Relaxed structures from a DFT study of O in place of N at the 180° domain wall on (10-10) in wurtzite AlN

They can include metastable forms and reference structures, such as a clean host or a free molecule. Learned potentials proposed many of the starting structures, and made any amorphous part.

The defect with the wall at one place (Al108N107O, charge +1), relaxed in r2SCAN+rVV10:
216
Lattice="10.0516 0 0 0 9.1249 0 0.0001 1.5206 23.7574" pbc="T T T"
N 2.688 2.198 0.928
Al 4.597 2.198 0.93
N 7.714 2.198 0.929
Al 9.623 2.198 0.93
N 2.688 5.239 0.928
Al 4.597 5.239 0.929
N 7.714 5.239 0.929
Al 9.623 5.239 0.929
N 2.688 8.281 0.929
Al 4.597 8.281 0.93
N 7.714 8.281 0.929
Al 9.623 8.281 0.93
N 0.194 0.677 1.776
Al 2.071 0.677 1.765
N 5.22 0.677 1.775
Al 7.097 0.677 1.766
N 0.194 3.719 1.776
Al 2.071 3.719 1.765
N 5.22 3.719 1.775
Al 7.097 3.719 1.766
N 0.194 6.76 1.776
Al 2.071 6.76 1.765
N 5.22 6.76 1.775
Al 7.098 6.76 1.766
N 2.7 0.677 3.531
Al 4.588 0.677 3.531
N 7.726 0.677 3.532
Al 9.613 0.677 3.532
N 2.7 3.719 3.531
Al 4.588 3.719 3.531
N 7.726 3.719 3.533
Al 9.613 3.719 3.532
N 2.7 6.76 3.531
Al 4.588 6.76 3.531
N 7.726 6.76 3.533
Al 9.613 6.76 3.532
N 0.188 2.198 4.409
Al 2.08 2.198 4.401
N 5.214 2.198 4.408
Al 7.106 2.198 4.402
N 0.188 5.239 4.412
Al 2.08 5.239 4.402
N 5.214 5.239 4.409
Al 7.106 5.239 4.404
N 0.188 8.281 4.409
Al 2.08 8.281 4.401
N 5.214 8.281 4.408
Al 7.106 8.281 4.402
N 2.701 2.198 6.166
Al 4.592 2.198 6.158
N 7.727 2.198 6.168
Al 9.617 2.198 6.158
N 2.701 5.239 6.167
Al 4.593 5.239 6.159
N 7.728 5.239 6.171
Al 9.618 5.239 6.163
N 2.701 8.281 6.166
Al 4.592 8.28 6.158
N 7.727 8.281 6.168
Al 9.617 8.28 6.158
N 0.189 0.677 7.045
Al 2.08 0.677 7.031
N 5.213 0.677 7.043
Al 7.102 0.677 7.032
Al 2.08 3.719 7.033
N 5.214 3.718 7.044
Al 7.104 3.718 7.037
Al 2.08 6.76 7.033
N 5.214 6.761 7.044
Al 7.104 6.761 7.037
N 0.189 3.716 7.051
N 0.189 6.763 7.051
N 2.699 0.677 8.8
Al 4.593 0.677 8.791
N 7.723 0.677 8.802
Al 9.61 0.677 8.784
N 2.698 3.718 8.802
Al 4.593 3.721 8.792
N 7.728 3.716 8.808
Al 9.618 3.72 8.796
N 2.698 6.761 8.802
Al 4.593 6.758 8.792
N 7.728 6.763 8.808
Al 9.618 6.759 8.796
N 0.186 2.184 9.693
Al 2.076 2.197 9.655
N 5.21 2.197 9.679
Al 7.096 2.196 9.663
N 0.186 5.239 9.687
Al 2.075 5.239 9.665
N 5.211 5.239 9.677
Al 7.099 5.239 9.668
N 0.186 8.295 9.693
Al 2.076 8.281 9.655
N 5.21 8.281 9.679
Al 7.096 8.283 9.663
N 2.691 2.2 11.428
Al 4.582 2.208 11.429
N 7.742 2.182 11.442
Al 9.594 2.235 11.415
N 2.706 5.239 11.43
Al 4.587 5.239 11.434
N 7.736 5.239 11.434
Al 9.61 5.239 11.442
Al 9.594 8.244 11.415
N 2.691 8.279 11.428
Al 4.583 8.271 11.429
N 7.742 8.297 11.442
N 0.178 3.704 12.284
Al 2.09 3.726 12.279
N 5.2 3.717 12.276
Al 7.107 3.72 12.278
N 0.178 6.774 12.284
Al 2.09 6.752 12.279
N 5.2 6.762 12.276
Al 7.107 6.758 12.278
O 0.183 9.802 12.271
Al 2.196 9.802 12.284
N 5.165 9.802 12.282
Al 7.068 9.802 12.273
Al 0.271 3.725 14.138
N 2.176 3.72 14.123
Al 5.292 3.719 14.131
N 7.201 3.718 14.122
Al 0.271 6.753 14.138
N 2.176 6.759 14.123
Al 5.292 6.76 14.131
N 7.201 6.76 14.122
N 2.153 9.802 14.104
Al 5.292 9.802 14.139
N 7.201 9.802 14.113
Al 0.283 9.801 14.17
N 9.693 2.192 14.949
N 9.693 8.286 14.949
Al 2.793 2.206 14.971
N 4.664 2.195 14.968
Al 7.809 2.199 14.965
Al 2.797 5.239 14.972
N 4.67 5.239 14.969
Al 7.813 5.239 14.969
N 9.693 5.239 14.97
Al 2.793 8.273 14.971
N 4.664 8.283 14.968
Al 7.809 8.28 14.965
Al 0.273 2.198 16.737
N 2.16 2.194 16.717
Al 5.301 2.198 16.738
N 7.19 2.197 16.719
Al 0.277 5.239 16.738
N 2.163 5.239 16.723
Al 5.302 5.239 16.737
N 7.189 5.239 16.723
Al 0.273 8.28 16.737
N 2.16 8.284 16.717
Al 5.301 8.281 16.738
N 7.19 8.282 16.719
Al 2.784 3.718 17.605
N 4.675 3.717 17.598
Al 7.807 3.719 17.605
N 9.7 3.716 17.594
Al 2.784 6.76 17.605
N 4.675 6.761 17.598
Al 7.807 6.76 17.605
N 9.7 6.761 17.594
Al 2.784 9.802 17.607
N 4.675 9.802 17.599
Al 7.807 9.802 17.606
N 9.7 9.802 17.593
Al 0.27 3.717 19.363
N 2.161 3.717 19.355
Al 5.296 3.718 19.365
N 7.188 3.718 19.357
Al 0.27 6.761 19.363
N 2.161 6.761 19.355
Al 5.296 6.76 19.365
N 7.188 6.76 19.357
Al 0.27 9.802 19.363
N 2.161 9.802 19.356
Al 5.296 9.802 19.366
N 7.188 9.802 19.356
Al 2.788 2.197 20.235
N 4.676 2.197 20.234
Al 7.813 2.197 20.235
N 9.701 2.197 20.232
Al 2.788 5.239 20.233
N 4.675 5.239 20.233
Al 7.813 5.239 20.234
N 9.701 5.239 20.23
Al 2.788 8.281 20.235
N 4.676 8.281 20.234
Al 7.813 8.281 20.235
N 9.701 8.281 20.231
Al 0.278 2.197 22
N 2.155 2.197 21.989
Al 5.304 2.197 22.001
N 7.181 2.197 21.99
Al 0.278 5.239 21.999
N 2.155 5.239 21.988
Al 5.304 5.239 22
N 7.181 5.239 21.989
Al 0.278 8.281 22
N 2.155 8.281 21.989
Al 5.304 8.281 22.001
N 7.181 8.281 21.989
Al 2.778 3.719 22.836
N 4.687 3.718 22.836
Al 7.804 3.718 22.836
N 9.713 3.719 22.835
Al 2.778 6.76 22.835
N 4.687 6.76 22.836
Al 7.804 6.76 22.836
N 9.713 6.76 22.835
Al 2.778 9.802 22.836
N 4.687 9.802 22.836
Al 7.804 9.801 22.837
N 9.713 9.801 22.836

The defect with the wall at one place (Al108N107O, charge +1), relaxed in r2SCAN+rVV10:
216
Lattice="10.0516 0 0 0 9.1249 0 0.0001 1.5206 23.7574" pbc="T T T"
N 2.689 2.198 0.928
Al 4.598 2.198 0.93
N 7.715 2.198 0.928
Al 9.624 2.198 0.93
N 2.689 5.239 0.928
Al 4.598 5.239 0.93
N 7.715 5.239 0.928
Al 9.624 5.239 0.93
N 2.689 8.281 0.929
Al 4.598 8.281 0.931
N 7.715 8.281 0.929
Al 9.624 8.281 0.93
N 0.195 0.677 1.776
Al 2.072 0.677 1.765
N 5.221 0.677 1.776
Al 7.098 0.677 1.765
N 0.195 3.719 1.776
Al 2.072 3.719 1.765
N 5.221 3.719 1.776
Al 7.098 3.719 1.766
N 0.195 6.76 1.776
Al 2.072 6.76 1.765
N 5.221 6.76 1.776
Al 7.098 6.76 1.766
N 2.698 0.677 3.531
Al 4.586 0.677 3.531
N 7.724 0.677 3.532
Al 9.612 0.677 3.531
N 2.698 3.719 3.531
Al 4.586 3.719 3.532
N 7.724 3.719 3.533
Al 9.612 3.719 3.532
N 2.698 6.76 3.532
Al 4.586 6.76 3.532
N 7.724 6.76 3.533
Al 9.612 6.76 3.532
N 0.186 2.198 4.409
Al 2.078 2.198 4.401
N 5.211 2.198 4.409
Al 7.103 2.198 4.402
N 0.186 5.239 4.412
Al 2.078 5.239 4.402
N 5.212 5.24 4.409
Al 7.104 5.239 4.404
N 0.186 8.281 4.409
Al 2.078 8.281 4.401
N 5.211 8.281 4.408
Al 7.103 8.281 4.402
N 2.697 2.198 6.166
Al 4.587 2.198 6.158
N 7.723 2.198 6.168
Al 9.612 2.198 6.158
N 2.697 5.24 6.167
Al 4.588 5.24 6.159
N 7.724 5.239 6.171
Al 9.614 5.24 6.162
N 2.697 8.281 6.166
Al 4.587 8.281 6.158
N 7.723 8.281 6.168
Al 9.612 8.281 6.158
N 0.183 0.677 7.046
Al 2.075 0.677 7.032
N 5.208 0.677 7.044
Al 7.097 0.677 7.033
Al 2.075 3.719 7.034
N 5.209 3.718 7.045
Al 7.099 3.718 7.037
Al 2.075 6.76 7.034
N 5.209 6.761 7.045
Al 7.099 6.761 7.037
N 0.184 3.716 7.05
N 0.184 6.763 7.05
N 2.692 0.677 8.8
Al 4.584 0.677 8.79
N 7.715 0.677 8.802
Al 9.601 0.677 8.784
N 2.692 3.718 8.802
Al 4.584 3.72 8.791
N 7.721 3.716 8.807
Al 9.609 3.72 8.794
N 2.691 6.761 8.802
Al 4.584 6.759 8.791
N 7.721 6.763 8.807
Al 9.609 6.759 8.794
N 0.179 2.184 9.693
Al 2.072 2.198 9.661
N 5.201 2.198 9.681
Al 7.09 2.196 9.668
N 0.179 5.239 9.685
Al 2.071 5.24 9.67
N 5.205 5.24 9.678
Al 7.094 5.24 9.672
N 0.179 8.294 9.693
Al 2.072 8.281 9.661
N 5.201 8.281 9.681
Al 7.09 8.283 9.668
N 2.669 2.196 11.434
Al 4.579 2.204 11.428
N 7.726 2.185 11.442
Al 9.588 2.242 11.409
N 2.689 5.239 11.433
Al 4.585 5.239 11.429
N 7.72 5.239 11.436
Al 9.609 5.239 11.435
Al 9.588 8.237 11.409
N 2.669 8.283 11.434
Al 4.579 8.275 11.428
N 7.726 8.293 11.442
N 0.179 3.705 12.317
Al 2.071 3.726 12.31
N 5.202 3.716 12.307
Al 7.088 3.721 12.308
N 0.179 6.773 12.317
Al 2.071 6.753 12.31
N 5.202 6.763 12.307
Al 7.088 6.757 12.308
O 0.177 9.802 12.31
Al 2.139 9.802 12.305
N 5.183 9.802 12.309
Al 7.063 9.802 12.304
N 7.735 9.802 14.047
N 2.706 3.719 14.059
Al 4.583 3.721 14.076
N 7.728 3.718 14.061
Al 9.6 3.725 14.083
N 2.706 6.759 14.06
Al 4.583 6.758 14.076
N 7.728 6.761 14.061
Al 9.6 6.753 14.083
N 2.687 9.802 14.057
Al 4.577 9.802 14.081
Al 9.582 9.801 14.138
N 0.183 2.194 14.889
Al 2.094 2.206 14.915
N 5.195 2.195 14.909
Al 7.1 2.202 14.911
N 0.179 5.239 14.908
Al 2.09 5.239 14.915
N 5.2 5.239 14.91
Al 7.105 5.239 14.914
N 0.183 8.284 14.889
Al 2.094 8.273 14.915
N 5.195 8.284 14.909
Al 7.1 8.277 14.911
Al 0.274 2.198 16.766
N 2.179 2.198 16.752
Al 5.296 2.197 16.77
N 7.207 2.196 16.75
Al 0.273 5.239 16.768
N 2.181 5.239 16.756
Al 5.296 5.239 16.768
N 7.206 5.239 16.755
Al 0.274 8.28 16.766
N 2.179 8.281 16.752
Al 5.296 8.281 16.77
N 7.207 8.282 16.75
Al 2.799 3.719 17.602
N 4.674 3.718 17.603
Al 7.822 3.718 17.599
N 9.7 3.716 17.596
Al 2.799 6.759 17.602
N 4.674 6.761 17.603
Al 7.822 6.76 17.599
N 9.7 6.762 17.596
Al 2.797 9.802 17.602
N 4.673 9.802 17.603
Al 7.821 9.802 17.601
N 9.7 9.802 17.593
Al 0.28 3.718 19.369
N 2.169 3.718 19.357
Al 5.306 3.718 19.371
N 7.196 3.718 19.356
Al 0.28 6.761 19.369
N 2.169 6.761 19.357
Al 5.306 6.76 19.371
N 7.196 6.761 19.356
Al 0.28 9.802 19.368
N 2.168 9.802 19.356
Al 5.306 9.802 19.372
N 7.196 9.802 19.356
Al 2.793 2.197 20.234
N 4.682 2.197 20.234
Al 7.818 2.198 20.233
N 9.707 2.197 20.231
Al 2.793 5.239 20.233
N 4.682 5.239 20.233
Al 7.818 5.239 20.232
N 9.708 5.239 20.23
Al 2.793 8.281 20.234
N 4.682 8.281 20.234
Al 7.818 8.281 20.233
N 9.707 8.281 20.231
Al 0.282 2.197 22.001
N 2.159 2.197 21.989
Al 5.308 2.198 22.003
N 7.185 2.197 21.989
Al 0.282 5.239 22
N 2.159 5.239 21.989
Al 5.308 5.239 22.002
N 7.185 5.239 21.988
Al 0.282 8.281 22.001
N 2.159 8.281 21.989
Al 5.308 8.281 22.003
N 7.185 8.281 21.989
Al 2.781 3.718 22.836
N 4.69 3.719 22.837
Al 7.807 3.719 22.836
N 9.716 3.718 22.835
Al 2.781 6.76 22.836
N 4.69 6.76 22.837
Al 7.807 6.76 22.836
N 9.716 6.76 22.835
Al 2.781 9.802 22.836
N 4.69 9.802 22.837
Al 7.807 9.802 22.836
N 9.716 9.802 22.836
